Relaxed surfaces of CsLiNi12Sb2O18 (C2/m)

Miller indices refer to the conventional cell with roughly a = 5.2 Å, b = 9.0 Å, c = 16.9 Å, beta = 91.7°. A slab's termination, or an adsorbate's site, needn't be the most stable one. Unless it was free, the lattice is the bulk crystal's, which may come from another functional.

A (203) slab (5 Cs, 5 Li, 60 Ni, 90 O and 10 Sb atoms, net moment 2 μB), relaxed in r2SCAN+U with the first 65 atoms held:
170
Lattice="9.0242 0 0 4.5121 18.793 0 0 0 28.3664" pbc="T T F"
O 4.512 18.503 12.052
O 7.484 18.454 12.099
O 10.565 18.454 12.099
Ni 5.999 17.109 12.385
Ni 9.024 17.114 12.364
Ni 12.05 17.109 12.385
O 4.512 15.614 12.49
O 7.614 15.527 12.628
O 10.434 15.527 12.628
Ni 6.023 14.046 12.801
Sb 9.024 13.978 12.761
Ni 12.025 14.046 12.801
O 4.512 7.162 12.859
O 7.55 7.157 12.894
O 10.498 7.157 12.894
Cs 9.024 9.977 13.016
O 7.55 12.797 13.137
O 10.498 12.797 13.137
Ni 3.001 5.908 13.231
Ni 6.023 5.908 13.231
O 4.512 12.792 13.172
Sb 9.024 5.976 13.271
O 1.41 4.426 13.404
O 7.614 4.426 13.404
O 4.512 4.34 13.541
Ni 3.026 2.845 13.647
Ni 5.999 2.845 13.647
Ni 9.024 2.84 13.667
O 1.541 1.5 13.933
O 7.484 1.5 13.933
O 4.512 1.45 13.979
Li 0 0 14.183
Ni 3.009 0 14.183
Ni 6.015 0 14.183
O 6.053 17.293 14.434
O 9.024 17.343 14.387
O 11.996 17.293 14.434
Ni 7.538 15.948 14.72
Ni 10.511 15.948 14.72
Ni 4.512 15.953 14.699
O 9.024 14.453 14.825
O 5.922 14.367 14.963
O 12.126 14.367 14.963
Sb 4.512 12.817 15.095
Ni 7.513 12.885 15.136
Ni 10.535 12.885 15.136
O 3.038 5.996 15.229
O 5.986 5.996 15.229
O 9.024 6.001 15.194
Cs 4.512 8.816 15.351
O 3.038 11.636 15.472
O 5.986 11.636 15.472
O 9.024 11.631 15.507
Ni 1.511 4.747 15.565
Ni 7.513 4.747 15.565
Sb 4.512 4.815 15.606
O 3.102 3.266 15.738
O 5.922 3.266 15.738
O 9.024 3.179 15.876
Ni 1.486 1.684 15.982
Ni 4.512 1.679 16.002
Ni 7.538 1.684 15.982
O 2.971 0.339 16.267
O 6.053 0.339 16.267
O 9.024 0.29 16.314
O 7.594 9.106 7.898
O 10.455 9.106 7.898
O 4.512 9.231 7.989
Sb 9.024 8.025 8.526
Ni 3.056 8.179 8.453
Ni 5.969 8.179 8.453
Cs 9.024 11.676 8.599
O 7.657 6.497 8.79
O 10.392 6.497 8.79
O 4.512 6.481 8.95
Ni 9.024 4.994 9.109
Ni 3.001 5.088 9.101
Ni 6.023 5.088 9.101
O 1.572 3.73 9.34
O 4.512 3.689 9.349
O 7.453 3.73 9.34
Ni 3.008 2.236 9.611
Ni 6.016 2.236 9.611
Li 9.024 2.224 9.612
O 1.568 0.791 9.831
O 4.512 0.842 9.752
O 7.456 0.791 9.831
Ni 4.512 18.33 10.058
Ni 7.566 18.265 10.089
Ni 10.483 18.265 10.089
Sb 4.512 15.229 10.348
O 5.985 16.762 10.321
O 9.024 16.779 10.299
O 12.064 16.762 10.321
O 9.024 8.309 10.438
Cs 4.512 11.077 10.437
O 3.028 8.273 10.481
O 5.997 8.273 10.481
Ni 7.54 15.375 10.551
Ni 10.508 15.375 10.551
O 6.05 14.039 10.742
O 11.999 14.039 10.742
O 9.024 14.031 10.798
Ni 7.522 7.039 10.871
Ni 10.527 7.039 10.871
Sb 4.512 7.113 10.908
O 3.093 5.549 11.128
O 5.931 5.549 11.128
O 9.024 5.472 11.238
Ni 1.493 3.971 11.341
Ni 7.531 3.971 11.341
Ni 4.512 3.974 11.363
O 2.987 2.637 11.642
O 6.038 2.637 11.642
O 9.024 2.593 11.678
Li 4.512 1.127 11.849
Ni 1.508 1.136 11.852
Ni 7.516 1.136 11.852
Ni 6.022 17.642 16.501
Li 9.024 17.627 16.486
Ni 12.026 17.642 16.501
O 4.512 16.209 16.697
O 7.499 16.165 16.728
O 10.549 16.165 16.728
Ni 6.003 14.817 17.015
Ni 9.024 14.82 16.993
Ni 12.045 14.817 17.015
O 4.512 13.326 17.129
O 7.607 13.256 17.236
O 10.441 13.256 17.236
Sb 9.024 11.695 17.461
Ni 3.016 11.752 17.508
Ni 6.008 11.752 17.508
O 4.512 4.719 17.555
O 1.483 4.725 17.715
O 7.541 4.725 17.715
Ni 3.042 3.426 17.845
Ni 5.982 3.426 17.845
Sb 9.024 3.507 17.846
O 4.512 10.493 17.954
O 7.554 10.547 17.951
O 10.494 10.547 17.951
O 4.512 2.004 18.072
O 1.388 2.092 18.136
O 7.636 2.092 18.136
Ni 9.024 0.425 18.324
Ni 3.08 0.494 18.277
Ni 5.944 0.494 18.277
Cs 9.024 7.769 18.429
O 6.092 18.015 18.533
O 11.957 18.015 18.533
O 9.024 17.945 18.612
Li 4.512 16.509 18.754
Ni 7.515 16.546 18.753
Ni 10.534 16.546 18.753
O 6.07 15.081 19.019
O 9.024 15.129 19.009
O 11.979 15.081 19.019
Ni 7.503 13.735 19.258
Ni 10.545 13.735 19.258
Ni 4.512 13.783 19.255
O 9.024 12.379 19.42
O 3.129 12.31 19.561
O 5.895 12.31 19.561
Sb 4.512 10.707 19.876
Ni 7.525 10.811 19.97
Ni 10.523 10.811 19.97
O 3.017 9.808 20.584
O 6.007 9.808 20.584
O 9.024 9.92 20.6

A (203) slab (5 Cs, 5 Li, 60 Ni, 90 O and 10 Sb atoms, net moment 3.3 μB), relaxed in r2SCAN+U with the first 65 atoms held:
170
Lattice="9.0242 0 0 4.5121 18.793 0 0 0 28.3664" pbc="T T F"
O 4.512 18.503 12.052
O 7.484 18.454 12.099
O 10.565 18.454 12.099
Ni 5.999 17.109 12.385
Ni 9.024 17.114 12.364
Ni 12.05 17.109 12.385
O 4.512 15.614 12.49
O 7.614 15.527 12.628
O 10.434 15.527 12.628
Ni 6.023 14.046 12.801
Sb 9.024 13.978 12.761
Ni 12.025 14.046 12.801
O 4.512 7.162 12.859
O 7.55 7.157 12.894
O 10.498 7.157 12.894
Cs 9.024 9.977 13.016
O 7.55 12.797 13.137
O 10.498 12.797 13.137
Ni 3.001 5.908 13.231
Ni 6.023 5.908 13.231
O 4.512 12.792 13.172
Sb 9.024 5.976 13.271
O 1.41 4.426 13.404
O 7.614 4.426 13.404
O 4.512 4.34 13.541
Ni 3.026 2.845 13.647
Ni 5.999 2.845 13.647
Ni 9.024 2.84 13.667
O 1.541 1.5 13.933
O 7.484 1.5 13.933
O 4.512 1.45 13.979
Li 0 0 14.183
Ni 3.009 0 14.183
Ni 6.015 0 14.183
O 6.053 17.293 14.434
O 9.024 17.343 14.387
O 11.996 17.293 14.434
Ni 7.538 15.948 14.72
Ni 10.511 15.948 14.72
Ni 4.512 15.953 14.699
O 9.024 14.453 14.825
O 5.922 14.367 14.963
O 12.126 14.367 14.963
Sb 4.512 12.817 15.095
Ni 7.513 12.885 15.136
Ni 10.535 12.885 15.136
O 3.038 5.996 15.229
O 5.986 5.996 15.229
O 9.024 6.001 15.194
Cs 4.512 8.816 15.351
O 3.038 11.636 15.472
O 5.986 11.636 15.472
O 9.024 11.631 15.507
Ni 1.511 4.747 15.565
Ni 7.513 4.747 15.565
Sb 4.512 4.815 15.606
O 3.102 3.266 15.738
O 5.922 3.266 15.738
O 9.024 3.179 15.876
Ni 1.486 1.684 15.982
Ni 4.512 1.679 16.002
Ni 7.538 1.684 15.982
O 2.971 0.339 16.267
O 6.053 0.339 16.267
O 9.024 0.29 16.314
O 4.512 9.034 7.846
O 7.581 9.112 7.907
O 10.467 9.112 7.907
Ni 3.027 8.108 8.448
Ni 5.997 8.108 8.448
Sb 9.024 8.041 8.53
Cs 9.024 11.701 8.687
O 7.646 6.521 8.777
O 10.403 6.521 8.777
O 4.512 6.473 8.941
Ni 9.024 4.999 9.113
Ni 3.006 5.069 9.105
Ni 6.019 5.069 9.105
O 1.566 3.737 9.339
O 7.458 3.737 9.339
O 4.512 3.687 9.353
Ni 3.007 2.228 9.617
Ni 6.018 2.228 9.617
Li 9.024 2.216 9.625
O 1.568 0.79 9.833
O 4.512 0.841 9.751
O 7.456 0.79 9.833
Ni 4.512 18.331 10.062
Ni 7.566 18.264 10.093
Ni 10.483 18.264 10.093
Sb 4.512 15.23 10.35
O 5.985 16.758 10.319
O 9.024 16.775 10.296
O 12.063 16.758 10.319
O 9.024 8.321 10.439
O 3.039 8.277 10.459
O 5.986 8.277 10.459
Cs 4.512 11.096 10.601
Ni 7.54 15.375 10.553
Ni 10.509 15.375 10.553
O 6.048 14.032 10.741
O 12 14.032 10.741
O 9.024 14.026 10.796
Ni 7.521 7.045 10.877
Ni 10.528 7.045 10.877
Sb 4.512 7.105 10.911
O 3.093 5.561 11.116
O 5.932 5.561 11.116
O 9.024 5.489 11.224
Ni 1.489 3.969 11.347
Ni 7.535 3.969 11.347
Ni 4.512 3.969 11.374
O 2.986 2.641 11.635
O 6.038 2.641 11.635
O 9.024 2.596 11.669
Ni 1.508 1.136 11.863
Li 4.512 1.122 11.871
Ni 7.516 1.136 11.863
Ni 6.02 17.658 16.505
Li 9.024 17.668 16.503
Ni 12.028 17.658 16.505
O 4.512 16.207 16.692
O 7.498 16.162 16.725
O 10.551 16.162 16.725
Ni 6 14.831 17.017
Ni 9.024 14.834 16.993
Ni 12.049 14.831 17.017
O 4.512 13.32 17.13
O 7.609 13.251 17.238
O 10.44 13.251 17.238
O 4.512 4.737 17.548
Sb 9.024 11.705 17.463
Ni 3.015 11.759 17.508
Ni 6.009 11.759 17.508
O 1.515 4.747 17.626
O 7.509 4.747 17.626
Ni 3.038 3.437 17.83
Ni 5.986 3.437 17.83
Sb 9.024 3.543 17.948
O 4.512 10.498 17.955
O 7.559 10.55 17.965
O 10.489 10.55 17.965
O 4.512 2.012 18.065
O 1.447 2.052 18.065
O 7.577 2.052 18.065
Cs 9.024 7.665 18.065
Ni 3.061 0.533 18.278
Ni 5.963 0.533 18.278
Ni 9.024 0.457 18.313
O 6.084 18.015 18.532
O 11.964 18.015 18.532
O 9.024 17.96 18.607
Ni 7.516 16.577 18.749
Ni 10.532 16.577 18.749
Li 4.512 16.564 18.754
O 6.068 15.086 19.018
O 9.024 15.136 19.007
O 11.98 15.086 19.018
Ni 4.512 13.8 19.254
Ni 7.507 13.761 19.255
Ni 10.541 13.761 19.255
O 9.024 12.39 19.426
O 3.123 12.31 19.562
O 5.901 12.31 19.562
Sb 4.512 10.712 19.876
Ni 7.501 10.853 19.971
Ni 10.548 10.853 19.971
O 3.015 9.822 20.59
O 6.009 9.822 20.59
O 9.024 10.106 20.709

A (111) slab (3 Cs, 3 Li, 36 Ni, 54 O and 6 Sb atoms), relaxed in r2SCAN+U with the first 39 atoms held:
102
Lattice="5.2113 0 0 2.3296 17.5511 0 0 0 29.7434" pbc="T T F"
O 3.213 11.533 12.519
Ni 0.87 5.096 12.638
Li 0 0 12.707
Ni 6.671 12.455 12.776
O 4.327 6.018 12.895
O 3.431 1.181 13.056
O 4.886 13.628 13.219
Ni 1.718 2.213 13.364
Ni 3.193 14.909 13.483
O 5.262 3.427 13.814
O 6.653 15.932 13.837
O 5.778 11.098 13.945
Ni 3.465 4.666 14.088
Sb 4.069 11.955 14.189
Ni 4.936 17.123 14.151
O 1.714 5.589 14.383
O 0.89 0.72 14.527
O 2.444 13.227 14.571
Ni 4.355 1.79 14.791
Cs 5.075 8.134 14.872
Ni 5.795 14.478 14.953
O 2.495 3.041 15.172
O 4.049 15.548 15.216
O 3.225 10.679 15.36
Sb 0.869 4.313 15.554
Ni 2.333 16.696 15.593
Ni 6.685 11.602 15.656
O 4.372 5.17 15.798
O 3.497 0.336 15.906
O 4.888 12.841 15.93
Ni 1.745 1.36 16.26
Ni 3.221 14.055 16.379
O 5.264 2.641 16.525
O 6.719 15.087 16.688
O 5.822 10.25 16.848
Ni 3.479 3.813 16.967
Li 4.939 16.268 17.036
Ni 4.069 11.172 17.105
O 1.725 4.735 17.224
O 5.52 12.941 8.143
Ni 3.908 13.828 8.566
O 0.619 2.417 8.884
O 2.199 14.902 9.008
Ni 4.261 3.367 9.202
Ni 5.721 16.18 9.334
O 2.644 4.627 9.601
O 3.048 12.391 9.569
Sb 6.531 13.245 9.734
O 4.094 17.147 9.656
Ni 0.932 5.727 9.834
Ni 5.324 0.857 9.886
O 4.521 6.729 9.959
Cs 3.979 9.596 10.242
O 3.505 1.941 10.314
O 4.949 14.534 10.271
Ni 1.738 2.988 10.424
Ni 3.149 15.732 10.654
O 5.127 4.284 10.901
O 6.671 16.821 10.924
O 5.748 12.009 11.012
Sb 3.516 5.595 11.157
Ni 2.604 0.413 11.29
Ni 3.984 12.924 11.32
O 1.814 6.479 11.412
O 0.873 1.573 11.657
O 2.237 14.086 11.669
Ni 4.344 2.637 11.975
Ni 5.818 15.316 12.074
O 2.664 3.933 12.279
O 4.121 16.346 12.422
O 3.15 17.463 17.388
O 2.26 12.33 17.544
Ni 4.337 0.988 17.628
Ni 5.819 13.625 17.743
O 4.077 14.666 18.116
O 2.708 2.176 18.15
O 3.123 9.771 18.341
Ni 0.935 3.389 18.424
Ni 2.339 15.874 18.415
Sb 6.621 10.638 18.579
O 4.382 4.283 18.76
O 5.802 16.975 18.847
O 4.998 11.979 18.889
Ni 1.765 0.543 19.112
Cs 2.42 6.786 19.142
Ni 3.21 13.185 19.236
O 5.207 1.731 19.49
O 6.698 14.322 19.559
O 5.63 9.496 19.782
Ni 4.908 15.428 19.777
Ni 4.006 10.476 19.916
Sb 3.59 3.026 19.997
O 1.876 3.897 20.2
O 2.266 11.618 20.162
O 3.113 16.616 20.174
Ni 4.374 0.165 20.411
Ni 5.83 12.843 20.524
O 2.713 1.352 20.75
O 4.272 13.906 20.852
Li 2.771 14.978 21.008
Ni 1.002 2.472 21.186
O 4.575 3.267 21.626

A (11-2) slab (3 Cs, 3 Li, 36 Ni, 54 O and 6 Sb atoms), relaxed in r2SCAN+U:
102
Lattice="5.2113 0 0 -0.2657 18.8791 0 0 0 29.6852" pbc="T T F"
O 4.567 6.983 8.121
Ni 0.992 6.293 8.712
O 4.394 18.703 8.918
O 2.684 5.298 9.372
O 1.865 7.887 9.399
Ni 0.73 17.738 9.37
Ni 0.158 1.39 9.713
Sb 3.585 7.099 9.753
Ni 4.283 4.195 9.922
O 2.314 16.546 9.948
O 1.797 0.42 10.262
O 0.637 3.17 10.338
Ni 3.999 15.486 10.355
O -0.029 5.911 10.532
Ni 3.254 18.309 10.516
O 0.409 14.506 10.594
O 4.41 8.56 10.73
Cs 5.014 11.486 10.833
Li 2.535 2.013 11.115
Ni 1.739 4.792 11.102
O -0.186 17.088 11.148
Ni 0.971 7.771 11.218
O 4.388 1.002 11.509
Sb 1.4 15.817 11.614
O 3.441 3.809 11.684
O 2.717 6.642 11.761
O 3.104 14.988 12.03
Ni 0.626 18.868 12.019
O 1.761 9.369 12.14
Ni -0.033 2.753 12.258
Ni 4.356 5.512 12.46
Ni 3.522 8.453 12.539
O 2.265 17.639 12.49
O 1.707 1.661 12.874
O 0.882 4.508 12.93
Ni 4.018 16.545 13.047
O 0.101 7.391 13.219
Ni 3.446 0.62 13.29
O 0.579 15.661 13.375
O 4.421 10.019 13.468
Ni 2.592 3.415 13.559
Ni 1.755 6.19 13.733
Sb 0.924 9.23 13.881
O 4.862 18.384 13.956
O 4.303 2.298 14.092
O 3.45 5.202 14.253
Ni 1.426 17.194 14.394
O 2.539 8.049 14.464
Ni 0.83 1.33 14.647
Li 0.007 4.094 14.843
O 1.761 10.697 14.816
Cs 2.48 13.533 14.843
O 3.199 16.37 14.869
Ni 4.395 6.857 15.038
O 2.686 0.138 15.221
Ni 3.533 9.872 15.291
O 1.775 2.985 15.432
O 0.922 5.89 15.593
O 0.098 8.683 15.73
Sb 4.035 17.836 15.804
Ni 3.47 1.998 15.952
Ni 2.633 4.772 16.126
O 0.538 17.048 16.217
O 4.38 11.405 16.31
Ni 1.779 7.567 16.396
O 5.124 0.796 16.466
Ni 0.941 10.522 16.638
O 4.343 3.679 16.755
O 3.519 6.526 16.811
Ni 1.437 18.613 17.146
Ni 0.869 2.675 17.225
O 2.694 9.428 17.195
Ni 0.046 5.434 17.427
O 3.198 17.698 17.545
Ni 4.333 8.199 17.666
O 1.855 12.078 17.656
O 2.508 1.545 17.924
O 1.784 4.379 18.001
Sb 3.56 11.25 18.071
O 0.837 7.186 18.176
Ni 4.254 0.417 18.467
O -0.066 9.978 18.537
Ni 3.486 3.395 18.583
Li 2.69 6.174 18.57
Cs -0.055 15.58 18.852
O 0.55 18.506 18.955
O 4.551 12.56 19.091
O 0.043 2.277 19.153
Ni 1.705 8.757 19.169
O 4.588 5.017 19.347
Ni 0.96 11.58 19.33
O 3.428 7.767 19.423
O 2.645 10.52 19.737
Ni 0.943 3.992 19.764
Sb 1.64 1.088 19.932
Ni 5.067 6.798 19.972
O 3.36 0.3 20.287
O 2.541 2.889 20.313
Ni 4.229 9.328 20.315
O 0.566 8.363 20.767
Ni 4.233 1.895 20.973
O 0.658 1.204 21.565

A (13-2) slab (5 Cs, 5 Li, 60 Ni, 90 O and 10 Sb atoms, net moment 4 μB), relaxed in r2SCAN+U:
170
Lattice="9.0301 0 0 -0.4679 17.5376 0 0 0 31.3833" pbc="T T F"
O 8.645 10.532 7.968
Sb 7.048 11.439 8.705
Ni 0.938 11.553 8.844
O 8.436 12.836 9.349
O 5.678 12.903 9.405
O 2.411 12.775 9.493
Ni 4.042 14.123 9.889
Ni 1.014 14.158 9.96
Ni 7.042 14.199 9.983
Ni 8.891 4.198 10.223
O 2.503 15.396 10.378
O 5.551 15.404 10.415
O 8.558 15.455 10.432
O 7.269 4.918 10.54
O 1.389 5.167 10.498
O 7.046 10.745 10.519
Cs 8.61 8.107 10.708
O 1.027 10.765 10.652
O 4.031 10.68 10.807
Ni 1.054 16.797 10.895
Li 4.027 16.768 10.887
Ni 7.043 16.808 10.907
O -0.016 0.628 11.213
O 2.989 0.618 11.331
O 6.056 0.614 11.335
Sb 2.574 11.776 11.277
Ni 5.536 11.86 11.268
Ni 8.532 11.897 11.337
Ni 4.535 1.861 11.738
Ni 1.51 1.837 11.758
Ni 7.503 1.879 11.77
O 1.077 13.298 11.84
O 3.95 13.321 11.795
O 0.092 3.338 12.04
O 7.069 13.353 11.972
O 5.973 3.275 12.202
O 2.954 3.368 12.201
Ni 2.545 14.785 12.321
Ni 5.517 14.791 12.34
Sb 1.578 4.875 12.409
Ni 8.562 14.802 12.371
Ni 7.455 4.823 12.453
Ni 4.564 4.693 12.575
O 1.06 16.072 12.832
O 7.022 16.086 12.83
O 0.043 5.958 12.941
O 3.062 5.981 12.935
O 4.036 16.079 12.892
O 5.989 6.023 13.058
Cs 4.191 8.782 13.166
O 2.508 11.421 13.2
O 5.566 11.436 13.271
O 8.505 11.41 13.295
Ni 2.544 17.499 13.281
Ni 5.542 17.5 13.282
Li 8.555 17.502 13.273
O 1.514 1.391 13.734
O 4.506 1.371 13.697
O 7.518 1.4 13.733
Ni 1.027 12.573 13.848
Sb 7.033 12.507 13.9
Ni 4.017 12.569 13.853
Ni 0 2.7 14.131
Ni 3.013 2.692 14.17
Ni 6.01 2.688 14.156
O 5.637 14.003 14.324
O 8.456 14.011 14.326
O 1.501 4.189 14.41
O 2.528 14.056 14.465
O 4.599 4.222 14.624
O 7.449 4.233 14.58
Ni 1.017 15.52 14.794
Ni 4.036 15.536 14.811
Ni 7.065 15.521 14.79
Ni 0.028 5.661 14.946
Ni 3.02 5.671 14.978
Sb 6.044 5.738 14.983
O 2.493 16.833 15.255
O 5.592 16.817 15.25
O 8.559 16.826 15.31
O 4.558 6.833 15.543
O 7.527 6.829 15.532
O 1.521 6.862 15.576
Ni 1.496 0.733 15.692
Li 4.517 0.734 15.692
Ni 7.538 0.734 15.692
Cs -0.232 9.503 15.692
O 7.045 12.143 15.807
O 4.008 12.172 15.84
O 1.039 12.176 15.852
O 0.008 2.179 16.073
O 2.974 2.188 16.133
O 6.073 2.172 16.128
Sb 2.522 13.268 16.401
Ni 5.547 13.335 16.405
Ni 8.538 13.345 16.437
Ni 1.501 3.484 16.593
Ni 4.53 3.469 16.572
Ni 7.549 3.486 16.589
O 1.118 14.773 16.804
O 3.967 14.783 16.759
O 6.039 4.95 16.918
O 7.065 14.816 16.973
O 0.111 4.994 17.057
O 2.929 5.003 17.059
Ni 2.556 16.317 17.228
Ni 5.554 16.314 17.214
Ni 8.566 16.305 17.252
Ni 4.549 6.436 17.53
Ni 7.539 6.432 17.535
Sb 1.533 6.498 17.483
O 7.52 0.077 17.65
O 1.516 0.067 17.651
O 4.528 0.097 17.686
Li 0.011 1.504 18.111
Ni 3.025 1.506 18.101
Ni 6.023 1.506 18.102
O 0.061 7.596 18.089
O 3 7.57 18.112
O 6.059 7.584 18.184
Cs 4.375 10.224 18.217
O 2.577 12.982 18.326
O 5.504 13.024 18.449
O 8.523 13.048 18.442
O 4.53 2.926 18.491
O 1.545 2.919 18.553
O 7.507 2.933 18.551
Ni 4.002 14.312 18.808
Ni 1.111 14.183 18.931
Ni 0.004 4.203 19.012
Ni 3.049 4.214 19.043
Sb 6.989 14.13 18.975
Ni 6.022 4.22 19.062
O 5.612 15.637 19.182
O 2.593 15.731 19.181
O 8.474 15.667 19.343
O 1.498 5.652 19.411
O 7.489 5.707 19.543
O 4.616 5.684 19.588
Ni 1.064 17.127 19.613
Ni 4.031 17.145 19.645
Ni 7.057 17.168 19.625
O 2.978 0.854 20.049
Ni 0.034 7.108 20.046
O 6.045 0.85 20.052
Ni 3.03 7.145 20.116
Sb 5.992 7.229 20.106
O 0.02 0.84 20.17
Ni 1.523 2.197 20.476
Li 4.54 2.237 20.496
Ni 7.512 2.209 20.488
O 4.535 8.325 20.576
O 7.539 8.241 20.731
Cs -0.044 10.899 20.675
O 1.297 14.087 20.843
O 1.52 8.26 20.864
O 7.178 13.839 20.885
O 0.008 3.55 20.951
O 3.016 3.601 20.969
O 6.063 3.609 21.006
Ni -0.325 14.807 21.16
Ni 1.524 4.806 21.401
Ni 7.553 4.847 21.424
Ni 4.525 4.882 21.495
O 6.155 6.231 21.891
O 2.889 6.102 21.978
O 0.13 6.17 22.035
Ni 7.628 7.453 22.539
Sb 1.518 7.566 22.678
O -0.079 8.473 23.415

A (010) slab (3 Cs, 3 Li, 36 Ni, 54 O and 6 Sb atoms), relaxed in r2SCAN+U:
102
Lattice="5.2147 0 0 -0.5447 16.8278 0 0 0 28.4855" pbc="T T F"
O 3.043 5.64 8.126
O 1.627 11.188 8.126
Ni 1.433 4.652 8.291
Ni 3.237 12.175 8.291
O 1.578 1.193 8.385
Ni 3.232 2.144 8.45
O 4.922 3.503 8.419
O -0.252 13.324 8.419
Ni 1.438 14.683 8.45
O 3.092 15.635 8.385
Ni 0 0 8.502
Cs 2.335 8.414 9.534
Sb 4.065 4.907 9.579
O 0.561 5.819 9.591
O 4.109 11.009 9.591
Sb 0.605 11.921 9.579
O 2.47 3.527 9.737
O 2.2 13.301 9.737
Li 2.607 0 9.797
O 4.268 1.181 9.84
Ni 0.715 2.324 9.798
Ni 3.955 14.504 9.798
O 0.402 15.647 9.84
O 3.255 5.822 11.091
O 1.415 11.005 11.091
O 4.954 3.674 11.171
Ni 1.482 4.918 11.204
Ni 3.188 11.909 11.204
O -0.284 13.154 11.171
Ni 3.343 2.344 11.303
Ni 1.327 14.484 11.303
Ni 0 0 11.356
O 1.638 1.244 11.36
O 3.032 15.584 11.36
O 4.258 1.259 12.743
Ni 4.146 4.934 12.679
Ni 0.524 11.894 12.679
O 0.412 15.569 12.743
Ni 2.607 0 12.782
Ni 0.76 2.355 12.784
O 2.395 3.675 12.828
O 0.699 5.886 12.756
O 3.971 10.942 12.756
O 2.275 13.152 12.828
Ni 3.91 14.473 12.784
Li 0 0 14.243
O 1.718 1.234 14.243
Ni 3.39 2.375 14.243
O -0.039 3.651 14.243
Sb 1.564 4.998 14.243
O 3.276 5.876 14.243
Cs -0.272 8.414 14.243
O 1.394 10.952 14.243
Sb 3.106 11.83 14.243
O 4.709 13.177 14.243
Ni 1.28 14.453 14.243
O 2.952 15.594 14.243
Ni 2.607 0 15.703
O 4.258 1.259 15.743
Ni 0.76 2.355 15.702
O 2.395 3.675 15.658
O 0.699 5.886 15.73
O 3.971 10.942 15.73
O 2.275 13.152 15.658
Ni 3.91 14.473 15.702
O 0.412 15.569 15.743
Ni 4.146 4.934 15.806
Ni 0.524 11.894 15.806
Ni 0 0 17.129
O 1.638 1.244 17.125
O 3.032 15.584 17.125
Ni 3.343 2.344 17.182
Ni 1.327 14.484 17.182
O 4.954 3.674 17.315
Ni 1.482 4.918 17.282
Ni 3.188 11.909 17.282
O -0.284 13.154 17.315
O 3.255 5.822 17.395
O 1.415 11.005 17.395
O 4.268 1.181 18.645
O 0.402 15.647 18.645
Li 2.607 0 18.688
Ni 0.715 2.324 18.687
O 2.47 3.527 18.748
O 2.2 13.301 18.748
Ni 3.955 14.504 18.687
Sb 4.065 4.907 18.906
O 0.561 5.819 18.894
O 4.109 11.009 18.894
Sb 0.605 11.921 18.906
Cs 2.335 8.414 18.952
Ni 0 0 19.983
Ni 3.232 2.144 20.036
Ni 1.438 14.683 20.036
O 1.578 1.193 20.1
O 4.922 3.503 20.066
O -0.252 13.324 20.066
O 3.092 15.635 20.1
Ni 1.433 4.652 20.194
Ni 3.237 12.175 20.194
O 3.043 5.64 20.359
O 1.627 11.188 20.359
